Relaxed structures from a DFT study of N on O's site in amorphous In-Zn oxide (In:Zn = 1:2)

They can include metastable forms and reference structures, such as a clean host or a free molecule. Learned potentials proposed many of the starting structures, and made any amorphous part.

A periodic cell (In24NO83Zn48, charge +1), relaxed in r2SCAN:
156
Lattice="12.4829 0 0 0 12.4829 0 0 0 12.4829" pbc="T T T"
O 12.279 11.902 0.217
In 4.893 7.921 0.336
O 2.328 4.557 0.648
In 8.433 9.002 0.614
O 11.609 2.942 0.699
O 8.069 3.767 0.692
O 8.992 6.826 0.712
O 7.481 11.202 0.796
Zn 5.571 11.437 0.827
O 9.454 0.936 0.927
Zn 11.469 1 0.919
O 2.222 1.623 0.915
O 11.337 8.495 0.871
O 2.826 7.78 0.969
O 2.321 10.868 1.046
O 5.045 2.79 1.125
O 5.736 6.032 1.142
Zn 9.705 2.969 1.315
Zn 4.246 4.61 1.367
O 11.372 5.714 1.383
In 0.462 4.432 1.607
O 5.131 9.668 1.705
Zn 3.731 1.679 2.14
Zn 6.742 3.157 2.057
In 0.609 11.417 2.203
Zn 12.308 7.749 2.313
In 8.306 12.238 2.414
O 4.72 12.451 2.431
In 9.615 6.043 2.642
O 8.429 8.99 2.678
O 12.214 0.755 2.784
Zn 2.803 7.28 2.849
In 3.548 10.688 2.801
O 1.054 6.393 2.928
O 9.754 3.893 3.039
O 7.429 1.531 3.12
O 3.754 5.576 3.101
Zn 6.567 9.447 3.077
Zn 5.772 5.988 3.214
O 12.392 9.689 3.204
O 9.932 11.432 3.319
O 0.586 3.699 3.536
Zn 1.158 1.725 3.607
O 6.213 4.162 3.633
In 10.241 9.443 3.698
O 2.993 2.368 3.83
O 10.877 7.395 3.761
O 2.024 11.81 3.762
Zn 5.828 0.578 3.924
O 5.745 7.847 3.938
O 2.962 8.948 3.915
O 6.877 11.284 3.914
Zn 8.667 2.66 4.12
Zn 10.977 0.218 4.219
Zn 11.273 3.533 4.259
In 2.576 4.419 4.346
O 8.409 6.181 4.299
Zn 0.089 6.031 4.557
Zn 1.135 9.219 4.664
O 10.419 1.935 4.965
Zn 7.181 7.364 5.164
Zn 4.415 8.538 5.225
O 5.258 1.404 5.572
O 10.994 5.009 5.561
Zn 1.305 12.09 5.578
O 1.029 1.628 5.703
In 5.925 3.708 5.672
O 0.418 7.686 5.681
Zn 7.288 10.879 5.702
O 7.955 3.105 5.863
O 1.348 5.125 5.948
Zn 10.976 7.519 5.856
O 10.318 9.452 5.871
O 11.72 12.075 5.917
In 3.147 1.861 5.999
O 3.84 3.92 5.997
In 8.833 5.166 6.122
O 7.198 9.037 6.216
O 6.69 5.739 6.26
O 1.168 10.253 6.323
O 3.762 7.278 6.507
O 4.732 10.189 6.535
Zn 8.135 1.427 6.76
In 11.58 1.48 6.76
Zn 5.145 12.32 6.83
Zn 11.715 10.418 6.89
O 3.045 12.397 6.905
Zn 12.21 4.816 7.079
In 1.773 6.907 7.084
O 9.605 6.995 7.096
Zn 8.909 8.821 7.093
O 7.248 12.234 7.098
Zn 5.282 6.397 7.386
In 2.862 10.191 7.466
O 9.707 1.505 7.817
Zn 3.325 4.418 7.843
Zn 6.039 9.431 7.869
O 5.9 3.497 7.972
O 11.946 3.189 8.053
O 2.81 2.467 8.179
O 8.926 4.66 8.216
O 12.222 6.388 8.373
N 5.199 4.772 8.58
O 2.036 8.466 8.564
O 5.129 0.591 8.72
Zn 9.995 3.232 8.76
O 2.413 5.776 8.846
O 5.475 7.781 8.82
O 8.278 9.176 8.847
O 11.72 10.182 8.853
Zn 3.189 0.362 8.95
O 12.146 0.563 8.995
Zn 4.744 2.424 9.104
Zn 7.184 4.994 9.142
In 9.943 6.377 9.124
In 0.992 2.225 9.25
O 2.717 10.994 9.372
In 6.959 12.262 9.403
O 5.981 10.464 9.544
Zn 10.284 0.765 9.566
In 3.589 7.492 9.704
In 0.206 8.311 9.664
Zn 0.648 5.378 9.9
In 9.826 9.962 9.9
Zn 7.038 8.163 10.038
O 8.979 11.942 10.003
In 0.701 11.517 10.066
O 8.057 6.468 10.183
O 10.677 8.017 10.308
O 1.939 0.74 10.542
O 9.852 2.451 10.572
Zn 4.838 4.627 10.636
Zn 4.373 10.726 10.554
O 10.893 5.256 10.692
O 0.814 3.604 10.764
O 4.073 2.832 10.89
O 6.763 4.205 10.924
O 7.04 1.065 11.178
O 0.759 6.861 11.222
O 3.8 9.001 11.235
O 0.645 9.761 11.197
O 4.084 6.248 11.329
Zn 8.022 2.753 11.409
Zn 11.322 3.511 11.365
Zn 5.271 1.638 11.932
Zn 2.349 2.904 11.939
O 4.503 12.204 11.891
O 6.82 8.196 11.996
O 9.655 10.271 11.966
Zn 8.619 12.254 11.987
In 11.038 6.817 12.118
In 7.447 5.753 12.239
Zn 2.29 6.297 12.263
Zn 2.171 9.306 12.346
Zn 2.598 0.049 12.392
Zn 11.561 10.142 12.481

A periodic cell (In24NO83Zn48, charge +1), relaxed in HSE06:
156
Lattice="12.4829 0 0 0 12.4829 0 0 0 12.4829" pbc="T T T"
In 4.893 7.923 0.316
O 12.248 11.88 0.322
In 8.429 8.99 0.609
O 11.612 2.949 0.711
O 8.061 3.76 0.69
O 2.3 4.566 0.651
O 8.975 6.821 0.729
O 11.363 8.478 0.831
O 7.479 11.22 0.811
Zn 5.563 11.435 0.839
O 9.449 0.933 0.95
O 2.229 1.613 0.88
O 2.843 7.785 0.95
Zn 11.463 1.006 0.968
O 2.314 10.864 1.048
O 5.031 2.785 1.132
O 5.724 6.035 1.126
Zn 9.703 2.979 1.32
Zn 4.231 4.604 1.366
O 11.344 5.702 1.376
In 0.446 4.457 1.619
O 5.125 9.658 1.701
Zn 3.705 1.663 2.135
Zn 6.727 3.149 2.061
In 0.619 11.426 2.229
Zn 12.277 7.777 2.322
In 8.299 12.239 2.423
O 4.697 12.438 2.437
In 9.615 6.05 2.652
O 8.439 9.02 2.659
O 12.218 0.756 2.829
Zn 2.788 7.276 2.822
In 3.541 10.67 2.784
O 1.032 6.417 2.898
O 9.743 3.903 3.045
O 7.43 1.529 3.127
O 3.732 5.568 3.1
Zn 6.568 9.45 3.068
Zn 5.75 5.992 3.197
O 12.359 9.712 3.212
O 9.848 11.453 3.445
O 0.576 3.743 3.547
O 6.211 4.175 3.638
Zn 1.121 1.768 3.657
O 10.854 7.423 3.745
In 10.225 9.464 3.718
O 2.973 2.37 3.831
O 2.028 11.76 3.774
Zn 5.823 0.567 3.919
O 5.755 7.844 3.941
O 2.96 8.939 3.901
O 6.855 11.28 3.916
Zn 8.664 2.666 4.127
Zn 10.977 0.226 4.25
Zn 11.252 3.559 4.273
O 8.44 6.188 4.325
In 2.596 4.406 4.358
Zn 0.136 6.029 4.554
Zn 1.131 9.222 4.656
O 10.428 1.953 4.991
Zn 7.185 7.362 5.166
Zn 4.405 8.523 5.212
O 5.249 1.401 5.564
O 11.005 5.044 5.565
Zn 1.319 12.086 5.585
O 1.042 1.631 5.722
In 5.934 3.717 5.668
O 0.419 7.676 5.678
Zn 7.313 10.885 5.695
Zn 10.962 7.492 5.827
O 7.954 3.118 5.867
O 1.377 5.131 5.947
O 10.321 9.434 5.877
O 11.742 12.083 5.939
In 3.157 1.855 5.995
O 3.854 3.904 5.992
In 8.832 5.174 6.141
O 7.217 9.045 6.218
O 6.693 5.74 6.263
O 1.177 10.241 6.327
O 3.752 7.289 6.519
O 4.73 10.179 6.531
Zn 8.149 1.438 6.768
In 11.589 1.479 6.771
Zn 5.155 12.327 6.834
Zn 11.718 10.405 6.876
O 3.053 12.396 6.889
Zn 12.224 4.82 7.074
In 1.768 6.915 7.088
O 9.614 6.984 7.115
Zn 8.913 8.8 7.106
O 7.256 12.242 7.097
Zn 5.277 6.395 7.386
In 2.873 10.172 7.443
O 9.721 1.513 7.818
Zn 3.325 4.412 7.838
Zn 6.04 9.424 7.86
O 11.968 3.184 8.044
O 5.893 3.516 7.968
O 2.811 2.457 8.178
O 8.938 4.663 8.223
O 12.234 6.383 8.374
N 5.21 4.755 8.563
O 2.029 8.463 8.569
O 5.141 0.594 8.724
Zn 10.018 3.236 8.759
O 2.424 5.785 8.831
O 5.474 7.78 8.823
O 11.715 10.173 8.849
Zn 3.201 0.353 8.924
O 8.297 9.166 8.864
O 12.149 0.562 8.981
Zn 4.748 2.424 9.093
In 9.947 6.375 9.136
In 0.999 2.209 9.246
Zn 7.194 4.999 9.153
O 2.735 10.979 9.331
In 6.967 12.259 9.402
O 5.992 10.475 9.524
Zn 10.28 0.767 9.562
In 3.59 7.494 9.692
In 0.209 8.305 9.675
Zn 0.66 5.379 9.896
In 9.831 9.955 9.907
Zn 7.046 8.15 10.039
In 0.723 11.486 9.966
O 8.983 11.936 10.011
O 8.072 6.463 10.202
O 10.69 8.012 10.303
O 1.926 0.698 10.504
Zn 4.388 10.72 10.54
O 9.864 2.455 10.57
Zn 4.843 4.632 10.616
O 0.817 3.59 10.741
O 10.898 5.261 10.699
O 4.075 2.837 10.881
O 6.766 4.217 10.93
O 7.038 1.067 11.161
O 0.766 6.863 11.211
O 3.802 8.998 11.219
O 0.647 9.794 11.171
O 4.08 6.254 11.308
Zn 8.022 2.753 11.404
Zn 11.335 3.51 11.369
Zn 5.255 1.631 11.924
Zn 2.35 2.92 11.939
O 4.503 12.192 11.886
O 6.816 8.209 12
O 9.642 10.246 11.961
Zn 8.607 12.257 11.997
In 11.036 6.809 12.117
In 7.449 5.741 12.252
Zn 2.299 6.303 12.255
Zn 2.176 9.319 12.331
Zn 2.587 0.034 12.368
Zn 11.557 10.143 12.466

A periodic cell (In24NO83Zn48, net moment 1 μB), relaxed in r2SCAN:
156
Lattice="12.4829 0 0 0 12.4829 0 0 0 12.4829" pbc="T T T"
Zn 2.564 0.064 0.094
O 12.292 11.894 0.128
In 4.888 7.937 0.281
O 11.595 2.948 0.639
O 8.07 3.743 0.558
O 2.305 4.543 0.607
In 8.409 8.999 0.613
O 8.966 6.821 0.711
O 7.48 11.146 0.805
Zn 5.576 11.448 0.801
O 9.464 0.919 0.917
Zn 11.476 0.997 0.861
O 2.839 7.754 0.928
O 11.381 8.505 0.851
O 2.289 10.803 1.044
O 2.173 1.638 1.117
O 5.031 2.81 1.114
O 5.701 6.045 1.081
Zn 9.697 2.962 1.253
Zn 4.202 4.599 1.377
O 11.366 5.748 1.389
In 0.44 4.442 1.568
O 5.121 9.661 1.672
Zn 6.782 3.128 1.949
Zn 3.8 1.696 2.196
In 0.557 11.351 2.175
Zn 12.294 7.75 2.326
In 8.303 12.234 2.392
O 4.735 12.439 2.439
In 9.591 6.061 2.646
O 12.222 0.725 2.699
O 8.414 8.937 2.683
Zn 2.788 7.282 2.828
In 3.546 10.666 2.795
O 1.046 6.399 2.93
O 9.71 3.909 2.971
O 7.426 1.541 3.075
O 3.734 5.565 3.096
Zn 5.737 6.063 3.122
Zn 6.55 9.43 3.059
O 12.381 9.66 3.241
O 9.951 11.398 3.229
Zn 1.243 1.707 3.433
O 6.244 4.238 3.444
O 0.612 3.671 3.471
In 10.213 9.431 3.728
O 2.01 11.819 3.654
O 10.863 7.388 3.777
Zn 5.85 0.565 3.945
O 3.058 2.417 3.864
O 5.708 7.851 3.935
O 2.951 8.93 3.916
O 6.871 11.268 3.876
Zn 10.987 0.202 4.131
Zn 8.698 2.618 4.108
Zn 11.288 3.559 4.149
O 8.389 6.184 4.323
In 2.577 4.428 4.394
Zn 0.074 6.048 4.558
Zn 1.148 9.229 4.714
O 10.449 1.947 4.816
Zn 7.12 7.323 5.172
Zn 4.355 8.475 5.296
In 5.917 3.703 5.397
O 5.348 1.56 5.523
O 10.987 4.989 5.51
Zn 1.338 12.082 5.469
O 1.045 1.613 5.584
O 0.432 7.685 5.709
Zn 7.168 10.802 5.679
O 7.933 3.117 5.822
O 11.752 12.066 5.804
O 1.31 5.109 5.923
Zn 10.998 7.542 5.897
O 10.305 9.452 5.885
In 3.122 1.874 6.033
O 3.903 3.914 6.087
In 8.847 5.139 6.104
O 6.633 5.642 6.247
O 7.185 8.974 6.21
O 1.182 10.296 6.349
O 3.771 7.009 6.403
O 3.232 12.329 6.502
In 11.616 1.514 6.603
O 4.649 9.937 6.614
Zn 8.027 1.425 6.863
Zn 11.713 10.485 6.886
Zn 5.143 12.472 6.88
O 7.102 12.169 7.001
Zn 12.181 4.765 7.058
In 1.806 6.868 7.087
O 9.616 6.973 7.105
Zn 8.889 8.793 7.091
Zn 5.259 6.296 7.408
In 2.858 10.428 7.541
O 9.822 1.27 7.625
Zn 6.048 9.468 7.933
O 11.881 3.14 7.966
Zn 3.376 4.224 8.018
O 2.626 2.408 8.162
O 8.927 4.652 8.191
O 12.255 6.358 8.354
O 2.081 8.511 8.543
N 5.325 4.55 8.591
O 5.076 0.902 8.685
O 7.538 2.033 8.745
Zn 5.747 2.682 8.658
Zn 9.455 2.921 8.668
O 2.475 5.735 8.825
O 5.506 7.713 8.8
O 8.2 9.146 8.839
O 11.646 10.142 8.807
O 12.187 0.482 9.052
Zn 7.198 4.988 9.129
In 10.001 6.299 9.113
In 0.835 2.244 9.218
In 6.97 0.01 9.378
O 2.743 11.383 9.376
Zn 10.312 0.664 9.457
O 5.921 10.696 9.451
Zn 3.401 1.025 9.585
In 0.195 8.356 9.594
In 3.599 7.493 9.67
Zn 0.682 5.388 9.883
In 9.778 9.947 9.863
Zn 7.067 8.055 10.016
O 8.965 11.928 10.01
O 8.077 6.38 10.195
In 0.78 11.631 10.232
O 10.664 7.999 10.275
O 9.841 2.365 10.531
Zn 4.334 10.815 10.499
O 0.756 3.635 10.737
Zn 4.684 4.479 10.686
O 10.865 5.268 10.736
O 1.827 0.939 10.824
O 3.936 2.72 10.891
O 6.628 4.174 10.907
O 0.67 9.766 11.146
O 0.776 6.897 11.17
O 3.814 9.035 11.171
Zn 7.978 2.67 11.285
Zn 11.259 3.481 11.271
O 4.071 6.207 11.268
O 6.989 0.988 11.387
Zn 5.227 1.655 11.94
O 9.646 10.226 11.945
O 4.418 12.223 11.932
Zn 2.221 2.808 11.975
O 6.818 8.185 11.952
Zn 8.606 12.228 11.977
In 11.039 6.836 12.107
In 7.428 5.727 12.223
Zn 2.284 6.277 12.214
Zn 2.174 9.274 12.302
Zn 11.552 10.129 12.413

A periodic cell (In24NO83Zn48, net moment 1 μB), relaxed in HSE06:
156
Lattice="12.4829 0 0 0 12.4829 0 0 0 12.4829" pbc="T T T"
Zn 2.494 0.015 0.017
In 4.891 7.938 0.264
O 12.258 11.871 0.299
O 8.062 3.743 0.571
O 2.279 4.548 0.616
In 8.4 9 0.607
O 11.595 2.953 0.652
O 8.951 6.826 0.724
O 11.445 8.483 0.791
O 7.476 11.161 0.816
Zn 5.56 11.44 0.8
Zn 11.47 1.007 0.939
O 2.859 7.765 0.906
O 9.454 0.916 0.953
O 2.168 1.611 1.026
O 5.005 2.797 1.113
O 5.695 6.042 1.057
O 2.284 10.796 1.054
Zn 9.694 2.973 1.267
Zn 4.179 4.577 1.417
O 11.331 5.725 1.376
In 0.422 4.46 1.581
O 5.115 9.652 1.664
Zn 6.759 3.114 1.952
Zn 3.729 1.664 2.168
In 0.574 11.38 2.22
Zn 12.264 7.79 2.335
In 8.285 12.233 2.406
O 4.707 12.434 2.428
In 9.593 6.062 2.65
O 8.427 8.983 2.663
O 12.226 0.746 2.78
Zn 2.769 7.282 2.795
In 3.541 10.653 2.774
O 1.022 6.427 2.886
O 9.699 3.914 2.987
Zn 6.551 9.44 3.046
O 7.425 1.541 3.086
O 3.717 5.57 3.101
Zn 5.734 6.068 3.097
O 12.341 9.694 3.252
O 6.215 4.24 3.438
O 9.849 11.433 3.39
Zn 1.171 1.772 3.55
O 0.588 3.735 3.495
O 2.024 11.763 3.686
O 3.02 2.422 3.847
O 10.836 7.421 3.752
In 10.197 9.459 3.752
Zn 5.83 0.564 3.927
O 5.732 7.845 3.923
O 2.944 8.923 3.889
O 6.827 11.268 3.875
Zn 8.7 2.613 4.123
Zn 10.977 0.218 4.186
Zn 11.257 3.591 4.182
O 8.407 6.182 4.328
In 2.604 4.428 4.41
Zn 0.131 6.044 4.543
Zn 1.14 9.227 4.698
O 10.457 1.974 4.869
Zn 7.137 7.332 5.167
Zn 4.346 8.443 5.25
In 5.925 3.712 5.388
O 5.342 1.577 5.506
O 10.989 5.046 5.515
Zn 1.347 12.084 5.486
O 1.06 1.614 5.625
O 0.433 7.673 5.698
Zn 7.165 10.814 5.671
O 7.926 3.136 5.826
O 11.772 12.08 5.847
O 1.335 5.112 5.918
Zn 10.982 7.498 5.852
O 10.329 9.429 5.897
In 3.138 1.869 6.019
O 3.914 3.899 6.062
In 8.834 5.152 6.116
O 6.635 5.645 6.239
O 7.225 8.987 6.211
O 1.199 10.285 6.346
O 3.741 7.012 6.386
O 3.266 12.331 6.498
In 11.616 1.51 6.648
O 4.677 9.896 6.566
Zn 5.169 0.055 6.901
Zn 8.023 1.445 6.879
Zn 11.729 10.461 6.872
Zn 12.188 4.776 7.047
O 7.111 12.182 6.998
In 1.794 6.869 7.091
O 9.623 6.964 7.12
Zn 8.911 8.783 7.106
Zn 5.243 6.323 7.373
In 2.909 10.392 7.463
O 9.812 1.311 7.645
Zn 6.059 9.455 7.91
O 11.937 3.147 7.951
Zn 3.38 4.217 8.002
O 2.648 2.392 8.151
O 8.926 4.67 8.198
O 12.274 6.357 8.355
N 5.351 4.55 8.503
O 2.082 8.494 8.541
O 5.095 0.889 8.729
Zn 9.403 2.934 8.701
O 7.527 2.031 8.765
Zn 5.734 2.679 8.806
O 2.494 5.731 8.813
O 5.51 7.71 8.799
O 11.69 10.163 8.825
O 8.249 9.14 8.863
O 12.183 0.501 8.966
Zn 7.197 5.019 9.135
In 10.007 6.304 9.119
In 0.859 2.233 9.2
O 2.785 11.326 9.287
In 6.995 -0.001 9.383
O 5.955 10.69 9.424
Zn 10.313 0.69 9.46
Zn 3.388 0.973 9.545
In 0.218 8.337 9.617
In 3.604 7.481 9.656
Zn 0.698 5.38 9.877
In 9.806 9.948 9.88
Zn 7.079 8.064 10.02
In 0.8 11.552 9.984
O 8.991 11.925 10.026
O 8.088 6.386 10.221
O 10.692 7.999 10.259
O 9.841 2.374 10.546
Zn 4.362 10.79 10.468
O 1.794 0.84 10.731
O 0.763 3.608 10.719
O 10.877 5.277 10.734
O 3.937 2.71 10.873
O 6.623 4.189 10.898
Zn 4.689 4.464 10.852
O 3.82 9.02 11.149
O 0.687 9.817 11.114
O 0.794 6.89 11.156
Zn 7.962 2.666 11.312
Zn 11.269 3.485 11.278
O 4.066 6.212 11.258
O 6.98 0.981 11.384
Zn 5.192 1.607 11.946
O 9.648 10.202 11.949
O 4.399 12.19 11.908
Zn 2.213 2.814 11.959
O 6.812 8.215 11.955
Zn 8.605 12.234 11.995
In 11.036 6.829 12.105
In 7.441 5.709 12.234
Zn 2.289 6.285 12.224
Zn 2.186 9.298 12.285
Zn 11.57 10.142 12.405

A periodic cell (In24NO83Zn48, charge -1), relaxed in r2SCAN:
156
Lattice="12.4829 0 0 0 12.4829 0 0 0 12.4829" pbc="T T T"
Zn 2.523 0.043 0.04
O 12.283 11.88 0.213
In 4.885 7.924 0.259
O 2.3 4.549 0.621
In 8.401 9.003 0.606
O 11.601 2.939 0.65
O 8.102 3.741 0.651
O 8.967 6.833 0.71
O 11.411 8.501 0.829
O 7.476 11.15 0.806
Zn 5.567 11.45 0.781
O 9.467 0.902 0.946
Zn 11.479 0.994 0.894
O 2.834 7.761 0.914
O 2.295 10.801 1.042
O 2.152 1.617 1.079
O 5.032 2.805 1.133
O 5.712 6.054 1.089
Zn 9.72 2.947 1.302
Zn 4.219 4.604 1.349
O 11.353 5.734 1.378
In 0.436 4.445 1.573
O 5.119 9.659 1.655
Zn 6.778 3.122 1.982
Zn 3.768 1.683 2.169
In 0.566 11.359 2.191
Zn 12.298 7.767 2.322
In 8.288 12.223 2.408
O 4.728 12.441 2.424
In 9.6 6.049 2.641
O 12.214 0.729 2.743
O 8.419 8.963 2.676
Zn 2.79 7.28 2.808
In 3.554 10.658 2.784
O 1.042 6.405 2.913
O 9.739 3.903 3.013
Zn 6.545 9.432 3.044
O 7.43 1.534 3.102
O 3.734 5.568 3.077
Zn 5.741 6.056 3.124
O 12.37 9.668 3.247
O 9.905 11.408 3.318
Zn 1.214 1.719 3.471
O 0.603 3.686 3.481
O 6.236 4.236 3.467
In 10.21 9.43 3.743
O 2.017 11.787 3.669
O 3.031 2.396 3.838
O 10.874 7.392 3.766
Zn 5.827 0.577 3.939
O 5.715 7.852 3.915
O 2.953 8.919 3.906
O 6.829 11.266 3.867
Zn 8.703 2.618 4.129
Zn 10.979 0.21 4.169
Zn 11.294 3.569 4.204
O 8.41 6.198 4.307
In 2.577 4.423 4.368
Zn 0.084 6.058 4.548
Zn 1.152 9.228 4.705
O 10.455 1.955 4.863
Zn 7.126 7.33 5.16
Zn 4.367 8.444 5.279
In 5.907 3.733 5.431
O 5.34 1.574 5.521
O 10.981 5.021 5.531
Zn 1.345 12.083 5.478
O 1.043 1.612 5.598
O 0.434 7.691 5.709
Zn 7.122 10.803 5.671
O 7.925 3.122 5.831
O 11.763 12.064 5.829
O 1.302 5.118 5.903
Zn 10.996 7.51 5.895
O 10.329 9.434 5.897
In 3.123 1.878 6.026
O 3.865 3.914 6.03
In 8.821 5.152 6.112
O 6.651 5.675 6.209
O 7.211 8.98 6.198
O 1.197 10.288 6.346
O 3.783 7.01 6.412
O 3.244 12.324 6.479
O 4.69 9.93 6.566
In 11.626 1.506 6.651
Zn 5.148 0.023 6.889
Zn 8.031 1.421 6.852
Zn 11.731 10.464 6.879
O 7.102 12.174 6.988
Zn 12.187 4.776 7.063
In 1.817 6.862 7.076
O 9.609 6.975 7.113
Zn 8.898 8.798 7.094
Zn 5.251 6.214 7.428
In 2.904 10.399 7.494
O 9.814 1.294 7.642
Zn 6.062 9.456 7.922
O 11.913 3.157 7.976
Zn 3.396 4.227 8.002
O 2.629 2.408 8.155
O 8.895 4.659 8.204
O 12.239 6.367 8.363
O 2.09 8.5 8.536
Zn 5.754 2.728 8.587
N 5.274 4.564 8.605
O 5.081 0.927 8.685
O 7.524 2.02 8.729
Zn 9.379 2.925 8.703
O 2.444 5.727 8.819
O 5.515 7.721 8.79
O 8.213 9.153 8.843
O 11.683 10.161 8.818
O 12.18 0.497 8.977
In 9.979 6.293 9.118
In 0.851 2.245 9.226
Zn 7.142 4.994 9.173
O 2.775 11.348 9.319
In 6.964 0.029 9.388
O 5.927 10.708 9.426
Zn 10.313 0.681 9.462
Zn 3.43 1.08 9.613
In 0.207 8.33 9.595
In 3.615 7.462 9.656
Zn 0.68 5.376 9.879
In 9.788 9.952 9.868
Zn 7.064 8.053 10.014
O 8.974 11.932 10.015
In 0.797 11.574 10.06
O 8.076 6.391 10.207
O 10.67 8.005 10.265
Zn 4.341 10.807 10.479
O 9.834 2.358 10.552
Zn 4.73 4.467 10.581
O 10.856 5.262 10.739
O 1.8 0.875 10.77
O 0.751 3.625 10.755
O 3.913 2.707 10.927
O 6.692 4.162 10.981
O 0.679 9.783 11.125
O 0.767 6.883 11.175
O 3.814 9.03 11.152
Zn 11.253 3.477 11.282
O 4.076 6.199 11.278
O 6.995 0.984 11.406
Zn 7.979 2.682 11.356
Zn 5.232 1.669 11.946
O 6.811 8.223 11.945
O 9.655 10.227 11.95
O 4.407 12.218 11.91
Zn 2.226 2.825 11.988
Zn 8.613 12.232 11.987
In 11.038 6.835 12.101
In 7.444 5.695 12.246
Zn 2.294 6.273 12.203
Zn 2.182 9.287 12.286
Zn 11.569 10.135 12.401

A periodic cell (In24NO83Zn48, charge -1), relaxed in HSE06:
156
Lattice="12.4829 0 0 0 12.4829 0 0 0 12.4829" pbc="T T T"
Zn 2.514 0.029 0.006
In 4.886 7.926 0.238
O 12.254 11.861 0.302
O 2.27 4.558 0.623
In 8.396 8.998 0.601
O 11.601 2.945 0.661
O 8.092 3.735 0.656
O 8.945 6.828 0.729
O 11.439 8.484 0.79
O 7.476 11.165 0.818
Zn 5.558 11.446 0.79
Zn 11.478 1 0.939
O 2.851 7.769 0.895
O 9.464 0.9 0.97
O 2.153 1.605 1.037
O 2.293 10.802 1.042
O 5.015 2.797 1.145
O 5.702 6.056 1.07
Zn 9.718 2.958 1.308
Zn 4.201 4.596 1.349
O 11.324 5.721 1.371
In 0.42 4.468 1.585
O 5.113 9.652 1.651
Zn 6.762 3.116 1.991
Zn 3.729 1.664 2.164
In 0.583 11.372 2.21
Zn 12.268 7.795 2.328
In 8.281 12.223 2.417
O 4.706 12.431 2.429
In 9.598 6.056 2.65
O 8.429 8.995 2.658
O 12.222 0.729 2.785
Zn 2.774 7.275 2.78
In 3.548 10.641 2.768
O 1.02 6.427 2.88
O 9.725 3.913 3.02
Zn 6.546 9.433 3.034
O 7.433 1.531 3.11
O 3.714 5.56 3.074
Zn 5.721 6.058 3.104
O 12.34 9.694 3.248
O 9.831 11.43 3.43
Zn 1.167 1.764 3.537
O 0.588 3.729 3.493
O 6.23 4.246 3.473
O 10.851 7.418 3.749
O 2.022 11.732 3.686
O 3.008 2.4 3.838
In 10.198 9.45 3.756
Zn 5.822 0.571 3.933
O 5.728 7.846 3.913
O 2.95 8.907 3.888
O 6.809 11.263 3.862
Zn 8.704 2.619 4.139
Zn 10.979 0.213 4.198
Zn 11.27 3.596 4.219
O 8.436 6.204 4.328
In 2.598 4.416 4.381
Zn 0.13 6.059 4.542
Zn 1.147 9.228 4.692
O 10.464 1.971 4.883
Zn 7.131 7.33 5.161
Zn 4.355 8.421 5.261
In 5.917 3.736 5.426
O 5.338 1.583 5.514
O 10.986 5.058 5.535
Zn 1.354 12.081 5.486
O 1.057 1.608 5.618
O 0.435 7.681 5.705
Zn 7.149 10.808 5.658
O 7.925 3.133 5.838
O 1.327 5.121 5.896
Zn 10.979 7.484 5.863
O 10.334 9.418 5.898
O 11.777 12.074 5.856
In 3.134 1.871 6.022
O 3.881 3.898 6.021
In 8.817 5.161 6.129
O 6.653 5.671 6.207
O 7.229 8.989 6.199
O 1.204 10.28 6.343
O 3.771 7.002 6.412
O 3.263 12.326 6.476
O 4.682 9.899 6.552
In 11.629 1.506 6.661
Zn 5.163 0.049 6.903
Zn 8.043 1.422 6.86
Zn 11.734 10.448 6.87
O 7.109 12.18 6.973
Zn 12.195 4.785 7.057
In 1.813 6.864 7.078
O 9.615 6.966 7.13
Zn 8.905 8.781 7.105
Zn 5.247 6.212 7.421
In 2.917 10.387 7.458
O 9.824 1.315 7.651
Zn 6.058 9.448 7.906
O 11.959 3.148 7.95
Zn 3.402 4.223 7.993
O 2.637 2.401 8.15
O 8.899 4.668 8.212
O 12.245 6.357 8.365
O 2.08 8.484 8.538
Zn 5.766 2.723 8.606
N 5.282 4.559 8.599
O 5.096 0.923 8.703
O 7.531 2.008 8.735
Zn 9.366 2.931 8.716
O 2.454 5.728 8.806
O 5.513 7.719 8.792
O 11.685 10.155 8.82
O 8.24 9.144 8.86
O 12.183 0.496 8.967
In 9.98 6.296 9.13
In 0.863 2.228 9.212
Zn 7.145 5.005 9.185
O 2.788 11.305 9.278
In 6.977 0.027 9.396
O 5.944 10.717 9.401
Zn 10.313 0.688 9.464
Zn 3.44 1.105 9.614
In 3.615 7.465 9.645
In 0.212 8.323 9.607
Zn 0.695 5.373 9.87
In 9.799 9.948 9.876
Zn 7.069 8.054 10.018
In 0.821 11.545 9.965
O 8.985 11.927 10.027
O 8.08 6.392 10.229
O 10.684 8 10.261
Zn 4.354 10.804 10.454
O 9.84 2.364 10.555
Zn 4.735 4.478 10.57
O 1.799 0.829 10.724
O 0.749 3.606 10.729
O 10.847 5.268 10.748
O 3.911 2.714 10.927
O 6.696 4.169 10.986
O 3.82 9.027 11.136
O 0.683 9.812 11.104
O 0.771 6.879 11.163
Zn 11.263 3.481 11.287
O 4.069 6.208 11.261
O 6.993 0.987 11.401
Zn 7.977 2.681 11.364
O 6.805 8.248 11.95
O 9.647 10.202 11.946
O 4.413 12.208 11.897
Zn 5.219 1.663 11.952
Zn 2.22 2.837 11.984
Zn 8.607 12.235 11.999
In 11.037 6.828 12.1
Zn 2.299 6.281 12.198
In 7.448 5.682 12.257
Zn 2.193 9.305 12.27
Zn 11.571 10.136 12.39
